Relaxed surfaces of Li2PdSi (P42/mmc)

Miller indices refer to the conventional cell with roughly a = 4.2 Å, c = 5.8 Å. A slab's termination, or an adsorbate's site, needn't be the most stable one. Unless it was free, the lattice is the bulk crystal's, which may come from another functional.

A (112) slab (20 Li, 10 Pd and 10 Si atoms), relaxed in r2SCAN:
40
Lattice="5.9604 0 0 0 8.3221 0 0 0 22.5993" pbc="T T F"
Li 5.596 1.466 6.393
Li 3.345 5.627 6.393
Li 1.586 3.469 6.995
Li 1.394 7.63 6.995
Si 3.06 1.299 7.266
Si 5.881 5.46 7.266
Pd 4.328 3.482 7.363
Pd 4.612 7.643 7.363
Li 0.052 3.136 9.147
Li 2.929 7.297 9.147
Pd 1.384 0.981 9.188
Pd 1.596 5.143 9.188
Li 4.593 1.056 9.25
Si 2.918 2.999 9.27
Li 4.348 5.217 9.25
Si 0.062 7.161 9.27
Li 2.929 0.906 11.3
Si 5.944 0.906 11.3
Li 1.49 2.986 11.3
Pd 4.47 2.986 11.3
Li 0.051 5.067 11.3
Si 2.997 5.067 11.3
Li 1.49 7.147 11.3
Pd 4.47 7.147 11.3
Li 4.593 0.755 13.349
Si 0.062 2.973 13.33
Li 4.348 4.916 13.349
Si 2.918 7.134 13.33
Pd 1.384 0.83 13.412
Pd 1.596 4.991 13.412
Li 2.929 2.836 13.453
Li 0.052 6.997 13.453
Pd 4.612 2.49 15.236
Pd 4.328 6.651 15.236
Si 3.06 0.512 15.334
Si 5.881 4.673 15.334
Li 1.394 2.503 15.605
Li 1.586 6.664 15.605
Li 5.596 0.345 16.207
Li 3.345 4.507 16.207

A (001) slab (12 Li, 6 Pd and 6 Si atoms), relaxed in r2SCAN with the first 12 atoms held:
24
Lattice="4.2146 0 0 0 4.2146 0 0 0 30.2518" pbc="T T F"
Li 0 0 11.496
Si 2.107 2.107 11.496
Li 2.107 0 12.948
Pd 0 2.107 12.948
Li 0 0 14.4
Si 2.107 2.107 14.4
Pd 2.107 0 15.852
Li 0 2.107 15.852
Li 0 0 17.304
Si 2.107 2.107 17.304
Li 2.107 0 18.756
Pd 0 2.107 18.756
Li 2.107 0 6.839
Pd 0 2.107 7.423
Li 0 0 8.581
Si 2.107 2.107 8.57
Pd 2.107 0 10.057
Li 0 2.107 10.083
Si 2.107 2.107 20.222
Li 0 0 20.28
Li 0 2.107 21.573
Pd 2.107 0 21.689
Si 2.107 2.107 22.848
Li 0 0 23.466

A (113) slab (56 Li, 28 Pd and 28 Si atoms), relaxed in r2SCAN:
112
Lattice="5.9604 0 0 0 21.3228 0 0 0 25.6444" pbc="T T F"
Li 1.893 7.108 7.024
Li 4.389 0.444 7.249
Li 5.937 3.004 7.252
Li 3.125 12.794 7.295
Pd 1.409 0.906 7.619
Si 0.014 13.502 7.722
Li 1.663 15.435 7.702
Si 2.977 2.74 7.826
Li 5.762 17.504 7.85
Li 4.125 5.152 7.93
Li 1.663 19.562 8.065
Li 0.167 10.87 8.19
Pd 4.52 15.371 8.157
Pd 1.625 4.752 8.312
Si 3.035 17.396 8.463
Si 0.048 6.614 8.644
Li 4.373 8.581 8.577
Pd 4.38 19.428 8.941
Pd 1.31 8.715 8.971
Si 2.867 10.601 9.185
Si 0.01 21.263 9.319
Li 2.919 0.056 9.353
Li 4.465 12.578 9.514
Pd 1.543 12.665 9.511
Pd 4.57 1.993 9.641
Li 1.347 2.151 9.719
Li 2.959 14.67 9.878
Li 5.839 4.133 9.964
Si 0.04 14.654 9.965
Si 3.051 3.938 10.138
Pd 1.414 16.69 10.302
Li 4.574 16.804 10.346
Pd 4.367 6.03 10.535
Li 1.626 6.074 10.5
Li 0.157 18.801 10.613
Li 2.976 8.136 10.714
Si 5.893 7.993 10.837
Si 2.915 18.71 10.764
Pd 4.538 10.087 11.046
Li 1.327 10.178 11.099
Li 4.493 20.695 11.346
Pd 1.518 20.764 11.345
Si 2.994 12.082 11.471
Li 5.956 12.174 11.468
Li 3.025 1.507 11.641
Si 0.017 1.436 11.655
Li 1.524 14.152 11.989
Pd 4.458 14.166 11.95
Pd 1.476 3.491 12.113
Li 4.522 3.493 12.153
Si 5.944 16.194 12.321
Li 2.963 16.255 12.265
Si 2.957 5.523 12.534
Li 5.946 5.524 12.539
Pd 1.49 7.577 12.822
Li 4.47 7.577 12.822
Li 1.49 18.239 12.822
Pd 4.47 18.239 12.822
Si 0.023 9.631 13.111
Li 2.994 9.631 13.106
Si 2.997 20.283 13.323
Li 0.017 20.223 13.379
Pd 1.504 11.664 13.531
Li 4.419 11.662 13.492
Li 1.457 1.003 13.655
Pd 4.483 0.989 13.694
Li 5.915 13.647 14.004
Si 2.964 13.719 13.989
Li 2.985 2.981 14.177
Si 5.946 3.073 14.174
Pd 1.462 15.714 14.3
Li 4.448 15.782 14.299
Li 1.653 4.977 14.545
Pd 4.402 5.068 14.599
Si 3.047 7.162 14.808
Li 0.004 7.019 14.93
Si 0.065 17.767 14.88
Li 2.823 17.676 15.031
Li 1.354 9.081 15.144
Pd 4.573 9.125 15.109
Li 4.367 19.673 15.298
Pd 1.567 19.788 15.342
Si 5.89 11.217 15.506
Si 2.94 0.501 15.68
Li 3.101 11.022 15.681
Li 0.021 0.485 15.767
Li 1.633 13.004 15.926
Pd 4.37 13.162 16.003
Pd 1.437 2.49 16.133
Li 4.476 2.576 16.131
Li 0.062 15.099 16.291
Si 2.97 15.215 16.325
Si 0.114 4.554 16.459
Pd 1.671 6.439 16.673
Pd 4.561 17.049 16.704
Si 2.933 8.54 17.001
Li 4.568 6.574 17.067
Si 5.905 19.082 17.182
Pd 1.355 10.403 17.332
Li 2.813 4.285 17.454
Pd 4.421 21.107 17.487
Li 1.317 16.916 17.579
Li 4.815 10.003 17.715
Si 0.003 12.415 17.818
Li 3.178 18.974 17.794
Si 2.966 1.653 17.923
Li 1.317 21.043 17.942
Pd 1.571 14.249 18.026
Li 5.816 2.361 18.35
Li 3.004 12.151 18.392
Li 4.552 14.711 18.395
Li 1.087 8.047 18.62

A (101) slab (32 Li, 16 Pd and 16 Si atoms), relaxed in r2SCAN:
64
Lattice="7.176 0 0 0 8.4292 0 0 0 27.9244" pbc="T T F"
Li 4.104 0.066 6.972
Li 0.313 2.584 7.253
Li 0.317 5.973 7.255
Li 3.659 4.281 7.63
Li 1.384 0.065 8.009
Si 4.988 2.143 8.22
Si 4.989 6.418 8.22
Pd 6.183 0.066 8.723
Pd 6.119 4.28 8.777
Pd 2.594 2.128 8.99
Pd 2.597 6.433 8.991
Li 3.77 0.067 9.68
Si 0.059 2.157 9.729
Si 0.059 6.404 9.729
Li 1.601 4.28 9.965
Li 1.253 0.066 10.555
Li 4.703 2.481 10.631
Li 4.705 6.083 10.632
Li 5.892 0.066 11.28
Li 6.219 4.281 11.275
Si 2.299 2.178 11.463
Si 2.3 6.383 11.464
Pd 3.514 4.281 12.241
Pd 3.478 0.066 12.306
Pd 7.06 2.133 12.276
Pd 7.061 6.428 12.276
Li 1.111 4.28 12.966
Li 1.064 0.066 13.137
Si 4.649 2.165 13.103
Si 4.65 6.396 13.103
Li 5.828 4.281 13.931
Li 5.799 0.066 13.993
Li 2.225 2.173 13.962
Li 2.226 6.388 13.962
Si 6.977 2.182 14.822
Li 3.387 4.281 14.787
Si 6.978 6.38 14.822
Li 3.34 0.066 14.959
Pd 4.565 2.214 15.649
Pd 0.973 4.281 15.619
Pd 4.567 6.348 15.648
Pd 0.937 0.067 15.683
Si 2.15 2.169 16.461
Si 2.151 6.393 16.461
Li 5.408 0.066 16.65
Li 5.735 4.281 16.645
Li 6.921 1.868 17.293
Li 6.923 6.695 17.294
Li 3.198 4.281 17.37
Li 2.85 0.065 17.959
Si 4.391 2.189 18.195
Li 0.68 4.282 18.244
Si 4.392 6.372 18.196
Pd 1.854 2.219 18.933
Pd 1.856 6.342 18.934
Pd 5.507 0.066 19.147
Pd 5.444 4.281 19.201
Si 6.637 2.204 19.705
Si 6.639 6.357 19.705
Li 3.067 4.279 19.916
Li 0.792 0.066 20.294
Li 4.134 1.758 20.669
Li 4.138 6.799 20.671
Li 0.346 4.281 20.953

A (100) slab (24 Li, 12 Pd and 12 Si atoms), relaxed in r2SCAN:
48
Lattice="4.2146 0 0 0 11.6158 0 0 0 26.9238" pbc="T T F"
Li 0 4.634 7.092
Li 0 1.492 7.174
Li 2.107 11.062 7.214
Pd 2.107 2.918 7.806
Li 0 8.687 8.337
Si 2.107 4.876 9.055
Pd 0 11.247 9.076
Si 2.107 1.062 9.192
Pd 0 6.156 9.211
Li 0 3.102 9.272
Si 2.107 7.455 9.438
Si 2.107 9.915 9.449
Pd 2.107 2.889 11.109
Li 0 1.324 11.161
Li 0 4.505 11.272
Li 0 7.387 11.336
Li 0 10.041 11.275
Li 2.107 5.938 11.413
Li 2.107 11.461 11.424
Pd 2.107 8.718 11.687
Si 2.107 1.441 13.263
Li 0 2.904 13.271
Si 2.107 4.375 13.266
Pd 0 0.006 13.44
Pd 0 5.814 13.484
Si 2.107 7.249 13.661
Li 0 8.712 13.653
Si 2.107 10.183 13.657
Pd 2.107 2.91 15.236
Li 2.107 0.13 15.511
Li 2.107 5.653 15.499
Li 0 1.579 15.588
Li 0 4.233 15.649
Li 0 10.313 15.651
Li 0 7.132 15.763
Pd 2.107 8.697 15.815
Si 2.107 1.647 17.486
Si 2.107 4.107 17.475
Pd 0 0.348 17.713
Si 2.107 6.87 17.732
Li 0 8.909 17.652
Pd 0 5.439 17.848
Si 2.107 10.683 17.869
Li 0 2.879 18.587
Pd 2.107 8.726 19.118
Li 2.107 5.254 19.71
Li 0 7.3 19.749
Li 0 10.442 19.831
